Relaxed surfaces of CuNi3Zn4 (P4/mmm)

Miller indices refer to the conventional cell with roughly a = 2.7 Å, c = 12.9 Å. A slab's termination, or an adsorbate's site, needn't be the most stable one. Unless it was free, the lattice is the bulk crystal's, which may come from another functional.

A (104) slab (4 Cu, 12 Ni and 16 Zn atoms), relaxed in RPBE:
32
Lattice="2.7354 0 0 0 17.479 0 0 0 20.6838" pbc="T T F"
Zn 1.368 4.129 6.949
Zn 1.368 8.416 6.911
Zn 1.368 17.296 6.941
Zn 1.368 13.047 7.105
Ni 0 1.983 7.234
Ni 0 6.295 7.246
Cu 0 10.724 7.234
Ni 0 15.187 7.412
Ni 0 0.219 9.092
Ni 0 4.557 9.136
Cu 0 8.985 9.207
Zn 1.368 2.414 9.281
Zn 1.368 6.739 9.281
Ni 0 13.398 9.284
Zn 1.368 11.271 9.421
Zn 1.368 15.597 9.465
Zn 1.368 0.525 11.219
Zn 1.368 4.851 11.263
Ni 0 2.724 11.4
Zn 1.368 9.383 11.402
Zn 1.368 13.708 11.403
Cu 0 7.137 11.477
Ni 0 11.565 11.548
Ni 0 15.903 11.592
Ni 0 0.936 13.272
Cu 0 5.398 13.45
Ni 0 9.827 13.438
Ni 0 14.139 13.45
Zn 1.368 3.075 13.578
Zn 1.368 11.993 13.734
Zn 1.368 16.305 13.743
Zn 1.368 7.707 13.773

A (104) slab with H added as an adsorbate (8 Cu, 1 H, 24 Ni and 32 Zn atoms), relaxed in RPBE with the first 32 atoms held:
65
Lattice="5.4708 0 0 0 17.479 0 0 0 20.6838" pbc="T T F"
Zn 1.368 4.129 5.699
Zn 4.103 4.129 5.699
Zn 1.368 8.416 5.661
Zn 4.103 8.416 5.661
Zn 1.368 17.296 5.691
Zn 4.103 17.296 5.691
Zn 1.368 13.047 5.855
Zn 4.103 13.047 5.855
Ni 0 1.983 5.984
Ni 2.735 1.983 5.984
Ni 0 6.295 5.996
Ni 2.735 6.295 5.996
Cu 0 10.724 5.984
Cu 2.735 10.724 5.984
Ni 0 15.187 6.162
Ni 2.735 15.187 6.162
Ni 0 0.219 7.842
Ni 2.735 0.219 7.842
Ni 0 4.557 7.886
Ni 2.735 4.557 7.886
Zn 1.368 2.414 8.031
Zn 4.103 2.414 8.031
Zn 1.368 6.739 8.031
Zn 4.103 6.739 8.031
Cu 0 8.985 7.957
Cu 2.735 8.985 7.957
Ni 0 13.398 8.034
Ni 2.735 13.398 8.034
Zn 1.368 11.271 8.171
Zn 4.103 11.271 8.171
Zn 1.368 15.597 8.215
Zn 4.103 15.597 8.215
Zn 1.368 0.53 9.965
Zn 4.103 0.529 9.961
Zn 1.368 4.851 10.011
Zn 4.103 4.851 10.011
Ni 0 2.728 10.148
Ni 2.736 2.728 10.148
Zn 1.368 9.389 10.15
Zn 4.103 9.392 10.149
Zn 1.368 13.721 10.148
Cu 0 7.14 10.235
Cu 2.735 7.14 10.235
Zn 4.103 13.715 10.179
Ni 0.005 11.575 10.3
Ni 2.731 11.575 10.3
Ni 2.737 15.905 10.338
Ni 5.469 15.905 10.338
Ni 2.74 0.933 12.013
Ni 5.467 0.933 12.013
Cu 2.736 5.384 12.2
Cu 5.47 5.384 12.2
Ni 2.737 9.802 12.185
Ni 5.47 9.802 12.185
Zn 1.368 3.068 12.328
Zn 4.103 3.068 12.329
Ni 0.027 14.13 12.254
Ni 2.708 14.13 12.254
Zn 1.368 7.685 12.53
Zn 4.103 7.686 12.525
Zn 1.368 11.932 12.481
Zn 4.103 11.972 12.478
Zn 1.368 16.327 12.479
Zn 4.103 16.298 12.492
H 1.368 13.84 13.213

A (104) slab with H added as an adsorbate (8 Cu, 1 H, 24 Ni and 32 Zn atoms), relaxed in RPBE with the first 32 atoms held:
65
Lattice="5.4708 0 0 0 17.479 0 0 0 20.6838" pbc="T T F"
Zn 1.368 4.129 5.699
Zn 4.103 4.129 5.699
Zn 1.368 8.416 5.661
Zn 4.103 8.416 5.661
Zn 1.368 17.296 5.691
Zn 4.103 17.296 5.691
Zn 1.368 13.047 5.855
Zn 4.103 13.047 5.855
Ni 0 1.983 5.984
Ni 2.735 1.983 5.984
Ni 0 6.295 5.996
Ni 2.735 6.295 5.996
Cu 0 10.724 5.984
Cu 2.735 10.724 5.984
Ni 0 15.187 6.162
Ni 2.735 15.187 6.162
Ni 0 0.219 7.842
Ni 2.735 0.219 7.842
Ni 0 4.557 7.886
Ni 2.735 4.557 7.886
Zn 1.368 2.414 8.031
Zn 4.103 2.414 8.031
Zn 1.368 6.739 8.031
Zn 4.103 6.739 8.031
Cu 0 8.985 7.957
Cu 2.735 8.985 7.957
Ni 0 13.398 8.034
Ni 2.735 13.398 8.034
Zn 1.368 11.271 8.171
Zn 4.103 11.271 8.171
Zn 1.368 15.597 8.215
Zn 4.103 15.597 8.215
Zn 1.365 0.528 9.965
Zn 4.105 0.528 9.965
Zn 1.366 4.854 10.012
Zn 4.105 4.854 10.012
Ni 0 2.729 10.146
Ni 2.735 2.731 10.146
Cu 2.735 7.143 10.23
Cu 0 7.15 10.234
Zn 1.376 9.394 10.154
Zn 4.095 9.394 10.154
Zn 1.361 13.716 10.153
Zn 4.11 13.716 10.153
Ni 0 11.561 10.289
Ni 2.735 11.593 10.315
Ni 2.735 15.91 10.336
Ni 0 15.89 10.353
Ni 0 0.953 12.017
Ni 2.735 0.953 12.015
Cu 0 5.411 12.202
Cu 2.735 5.404 12.2
Ni 0 9.82 12.175
Ni 2.735 9.851 12.201
Ni 0 14.138 12.245
Ni 2.735 14.18 12.184
Zn 1.367 3.089 12.325
Zn 4.104 3.089 12.325
Zn 1.374 7.715 12.527
Zn 4.097 7.715 12.527
Zn 1.376 12.006 12.487
Zn 4.095 12.006 12.487
Zn 1.365 16.324 12.489
Zn 4.105 16.324 12.489
H 0 13.193 13.488

A (104) slab with CH3 added as an adsorbate (1 C, 8 Cu, 3 H, 24 Ni and 32 Zn atoms), relaxed in RPBE with the first 32 atoms held:
68
Lattice="5.4708 0 0 0 17.479 0 0 0 20.6838" pbc="T T F"
Zn 1.368 4.129 5.699
Zn 4.103 4.129 5.699
Zn 1.368 8.416 5.661
Zn 4.103 8.416 5.661
Zn 1.368 17.296 5.691
Zn 4.103 17.296 5.691
Zn 1.368 13.047 5.855
Zn 4.103 13.047 5.855
Ni 0 1.983 5.984
Ni 2.735 1.983 5.984
Ni 0 6.295 5.996
Ni 2.735 6.295 5.996
Cu 0 10.724 5.984
Cu 2.735 10.724 5.984
Ni 0 15.187 6.162
Ni 2.735 15.187 6.162
Ni 0 0.219 7.842
Ni 2.735 0.219 7.842
Ni 0 4.557 7.886
Ni 2.735 4.557 7.886
Zn 1.368 2.414 8.031
Zn 4.103 2.414 8.031
Zn 1.368 6.739 8.031
Zn 4.103 6.739 8.031
Cu 0 8.985 7.957
Cu 2.735 8.985 7.957
Ni 0 13.398 8.034
Ni 2.735 13.398 8.034
Zn 1.368 11.271 8.171
Zn 4.103 11.271 8.171
Zn 1.368 15.597 8.215
Zn 4.103 15.597 8.215
Zn 1.368 0.542 9.97
Zn 4.103 0.537 9.957
Zn 1.368 4.871 10.011
Zn 4.103 4.872 10.012
Ni 0 2.751 10.141
Ni 2.736 2.751 10.141
Zn 1.368 9.396 10.147
Zn 4.103 9.395 10.138
Cu 0.001 7.159 10.234
Cu 2.735 7.159 10.234
Zn 1.368 13.734 10.182
Zn 4.103 13.737 10.243
Ni 0.003 11.581 10.269
Ni 2.733 11.581 10.269
Ni 2.74 15.899 10.331
Ni 5.466 15.899 10.331
Ni 2.76 1.007 12.01
Ni 5.446 1.007 12.01
Cu 0.002 5.422 12.203
Cu 2.733 5.422 12.203
Ni 2.745 9.817 12.173
Ni 5.462 9.817 12.173
Zn 1.368 3.117 12.326
Zn 4.103 3.138 12.33
Ni 0.08 14.185 12.339
Ni 2.656 14.185 12.339
Zn 1.368 11.942 12.411
Zn 4.103 11.99 12.404
Zn 1.368 16.443 12.402
Zn 4.103 16.353 12.45
Zn 1.368 7.715 12.532
Zn 4.103 7.704 12.531
C 1.368 13.695 14.043
H 0.478 14.26 14.4
H 2.257 14.26 14.4
H 1.368 12.746 14.604

A (104) slab with CH3 added as an adsorbate (1 C, 8 Cu, 3 H, 24 Ni and 32 Zn atoms), relaxed in RPBE with the first 32 atoms held:
68
Lattice="5.4708 0 0 0 17.479 0 0 0 20.6838" pbc="T T F"
Zn 1.368 4.129 5.699
Zn 4.103 4.129 5.699
Zn 1.368 8.416 5.661
Zn 4.103 8.416 5.661
Zn 1.368 17.296 5.691
Zn 4.103 17.296 5.691
Zn 1.368 13.047 5.855
Zn 4.103 13.047 5.855
Ni 0 1.983 5.984
Ni 2.735 1.983 5.984
Ni 0 6.295 5.996
Ni 2.735 6.295 5.996
Cu 0 10.724 5.984
Cu 2.735 10.724 5.984
Ni 0 15.187 6.162
Ni 2.735 15.187 6.162
Ni 0 0.219 7.842
Ni 2.735 0.219 7.842
Ni 0 4.557 7.886
Ni 2.735 4.557 7.886
Zn 1.368 2.414 8.031
Zn 4.103 2.414 8.031
Zn 1.368 6.739 8.031
Zn 4.103 6.739 8.031
Cu 0 8.985 7.957
Cu 2.735 8.985 7.957
Ni 0 13.398 8.034
Ni 2.735 13.398 8.034
Zn 1.368 11.271 8.171
Zn 4.103 11.271 8.171
Zn 1.368 15.597 8.215
Zn 4.103 15.597 8.215
Zn 1.366 0.535 9.965
Zn 4.105 0.533 9.963
Zn 1.367 4.861 10.011
Zn 4.104 4.861 10.011
Ni 0 2.741 10.144
Ni 2.736 2.738 10.144
Zn 1.373 9.4 10.148
Zn 4.097 9.398 10.145
Cu 2.735 7.15 10.23
Cu 0 7.155 10.232
Zn 1.343 13.73 10.189
Zn 4.129 13.732 10.192
Ni 0 11.57 10.279
Ni 2.735 11.602 10.284
Ni 0.002 15.894 10.342
Ni 2.737 15.905 10.327
Ni 2.737 0.973 12.013
Ni 5.47 0.964 12.011
Cu 0 5.408 12.201
Cu 2.735 5.406 12.2
Ni 2.737 9.825 12.183
Ni 5.469 9.816 12.173
Ni 2.736 14.165 12.2
Zn 1.366 3.096 12.325
Zn 4.105 3.098 12.325
Zn 1.375 11.97 12.427
Zn 4.097 11.977 12.429
Zn 1.37 7.707 12.525
Zn 4.101 7.704 12.525
Ni 0.006 14.14 12.466
Zn 4.102 16.346 12.453
Zn 1.372 16.352 12.453
C 0.009 13.906 14.463
H 5.469 12.877 14.848
H 0.909 14.401 14.852
H 4.59 14.42 14.85

A (104) slab with CH3 added as an adsorbate (1 C, 8 Cu, 3 H, 24 Ni and 32 Zn atoms), relaxed in RPBE with the first 32 atoms held:
68
Lattice="5.4708 0 0 0 17.479 0 0 0 20.6838" pbc="T T F"
Zn 1.368 4.129 5.699
Zn 4.103 4.129 5.699
Zn 1.368 8.416 5.661
Zn 4.103 8.416 5.661
Zn 1.368 17.296 5.691
Zn 4.103 17.296 5.691
Zn 1.368 13.047 5.855
Zn 4.103 13.047 5.855
Ni 0 1.983 5.984
Ni 2.735 1.983 5.984
Ni 0 6.295 5.996
Ni 2.735 6.295 5.996
Cu 0 10.724 5.984
Cu 2.735 10.724 5.984
Ni 0 15.187 6.162
Ni 2.735 15.187 6.162
Ni 0 0.219 7.842
Ni 2.735 0.219 7.842
Ni 0 4.557 7.886
Ni 2.735 4.557 7.886
Zn 1.368 2.414 8.031
Zn 4.103 2.414 8.031
Zn 1.368 6.739 8.031
Zn 4.103 6.739 8.031
Cu 0 8.985 7.957
Cu 2.735 8.985 7.957
Ni 0 13.398 8.034
Ni 2.735 13.398 8.034
Zn 1.368 11.271 8.171
Zn 4.103 11.271 8.171
Zn 1.368 15.597 8.215
Zn 4.103 15.597 8.215
Zn 1.368 0.545 9.964
Zn 4.103 0.542 9.955
Zn 1.368 4.866 10.01
Zn 4.103 4.869 10.009
Ni 2.737 2.749 10.142
Ni 5.469 2.749 10.142
Zn 1.368 9.406 10.148
Zn 4.103 9.398 10.132
Cu 0.002 7.157 10.234
Cu 2.734 7.157 10.234
Zn 1.368 13.74 10.195
Ni 2.743 11.591 10.268
Ni 5.463 11.591 10.268
Zn 4.103 13.749 10.26
Ni 2.737 15.912 10.325
Ni 5.469 15.912 10.325
Ni 2.75 0.967 12.007
Ni 5.456 0.967 12.007
Cu 0.001 5.392 12.198
Cu 2.734 5.392 12.198
Ni 2.758 9.781 12.173
Ni 5.449 9.781 12.173
Zn 1.368 3.083 12.325
Zn 4.103 3.096 12.329
Zn 1.368 11.876 12.382
Zn 4.103 11.968 12.433
Ni 0.088 14.144 12.373
Ni 2.647 14.144 12.373
Zn 4.103 16.327 12.439
Zn 1.368 16.393 12.415
Zn 1.368 7.687 12.529
Zn 4.103 7.665 12.532
C 1.368 14.377 14.126
H 0.486 13.824 14.509
H 2.249 13.824 14.509
H 1.368 15.357 14.623
